Relaxed structures from a DFT study of these cases:
- HfCl4 adsorbed on a full inhibitor layer of (dimethylamino)dimethyl(octyl)silane (bound by SiMe2(nOct)(NMe2) → SiC11H26N* + CH3*; 1.3 per nm²) on bare W(110)
- the reaction HfCl4 → HfCl3* + Cl* at a full inhibitor layer of (dimethylamino)dimethyl(octyl)silane (bound by SiMe2(nOct)(NMe2) → SiC11H26N* + CH3*; 1.3 per nm²) on bare W(110)
- HfCl4 adsorbed on a full inhibitor layer of (dimethylamino)dimethyl(octyl)silane (bound by SiMe2(nOct)(NMe2) → SiC11H26N* + CH3*; 1.3 per nm²), less one molecule per cell, on bare W(110)
- the reaction HfCl4 → HfCl3* + Cl* at a full inhibitor layer of (dimethylamino)dimethyl(octyl)silane (bound by SiMe2(nOct)(NMe2) → SiC11H26N* + CH3*; 1.3 per nm²), less one molecule per cell, on bare W(110)

They can include metastable forms and reference structures, such as a clean host or a free molecule. Learned potentials proposed many of the starting structures, and made any amorphous part.

A slab (C12H29NSiW84), relaxed in r2SCAN+rVV10 with the first 42 atoms held:
127
Lattice="12.9382 0 0 -5.9863 11.47 0 0 0 25" pbc="T T F"
W 3.862 0.273 6
W 11.586 0.819 6
W 6.373 1.365 6
W 1.159 1.912 6
W 8.883 2.458 6
W 3.669 3.004 6
W -1.545 3.55 6
W 6.179 4.096 6
W 0.965 4.643 6
W 8.69 5.189 6
W 3.476 5.735 6
W -1.738 6.281 6
W 5.986 6.827 6
W 0.772 7.374 6
W 8.497 7.92 6
W 3.283 8.466 6
W -1.931 9.012 6
W 5.793 9.558 6
W 0.579 10.104 6
W -4.635 10.651 6
W 3.09 11.197 6
W 0 0 8.235
W 7.724 0.546 8.235
W 2.51 1.092 8.235
W 10.235 1.639 8.235
W 5.021 2.185 8.235
W -0.193 2.731 8.235
W 7.531 3.277 8.235
W 2.317 3.823 8.235
W 10.042 4.37 8.235
W 4.828 4.916 8.235
W -0.386 5.462 8.235
W 7.338 6.008 8.235
W 2.124 6.554 8.235
W -3.09 7.101 8.235
W 4.635 7.647 8.235
W -0.579 8.193 8.235
W 7.145 8.739 8.235
W 1.931 9.285 8.235
W -3.283 9.832 8.235
W 4.441 10.378 8.235
W -0.772 10.924 8.235
W 3.86 0.279 10.481
W 11.59 0.822 10.476
W 6.373 1.361 10.478
W 1.157 1.918 10.466
W 8.892 2.456 10.475
W 3.665 3.008 10.472
W -1.534 3.563 10.489
W 6.183 4.098 10.467
W 0.96 4.639 10.481
W 8.68 5.188 10.458
W 3.476 5.743 10.468
W -1.744 6.278 10.474
W 5.985 6.827 10.471
W 0.761 7.362 10.484
W 8.5 7.918 10.47
W 3.28 8.467 10.47
W -1.926 9.024 10.476
W 5.791 9.555 10.468
W 0.587 10.108 10.467
W -4.631 10.655 10.474
W 3.091 11.196 10.473
W 7.701 0.549 12.643
W 2.549 1.102 12.649
W 10.219 1.636 12.635
W 5.055 2.229 12.634
W 7.541 3.275 12.638
W 2.355 3.823 12.615
W 4.845 4.925 12.632
W 7.359 6 12.63
W 2.15 6.57 12.619
W -3.079 7.112 12.62
W 4.641 7.648 12.636
W -0.583 8.213 12.615
W 7.144 8.73 12.636
W 1.913 9.297 12.639
W -3.293 9.817 12.645
W 4.425 10.367 12.627
W 6.943 11.436 12.611
W -0.153 2.713 12.693
W 10.031 4.363 12.654
W -0.777 10.955 12.684
W -0.38 5.49 12.784
C -2.548 11.099 14.368
H 2.974 0.586 14.739
H 0.34 2.106 14.673
Si -1.429 4.046 14.802
H -1.506 11.134 14.784
H -3.059 10.291 14.934
H 6.976 11.377 14.967
N -0.342 5.533 15.056
H 10.804 1.213 15.276
H 1.499 4.512 15.298
H -2.024 6.797 15.317
H 7.064 8.959 15.347
C -0.412 2.54 15.395
H 1.579 6.264 15.519
H -0.448 7.6 15.47
H 4.87 10.21 15.504
H 7.02 6.366 15.567
H 4.951 7.71 15.601
C 0.967 5.372 15.705
C -1.008 6.681 15.695
C 11.689 1.368 15.916
H 9.498 5.039 15.94
C 12.475 0.068 15.959
H 9.54 3.288 16.102
C 10.155 4.189 16.118
H 0.265 2.906 16.176
C 6.489 9.029 16.29
C 5.66 10.305 16.267
C 5.653 7.768 16.449
H 5.777 5.627 16.546
C 6.464 6.479 16.51
H 0.38 0.158 16.656
H 0.848 5.251 16.791
H -1.043 6.548 16.784
H 11.3 1.602 16.913
H 10.615 4.289 17.11
H 7.239 9.099 17.086
H 5.141 10.43 17.225
H 5.032 7.854 17.35
H 8.253 7.124 17.575
C 7.432 6.411 17.685
H 7.872 5.417 17.773
H 6.923 6.635 18.628
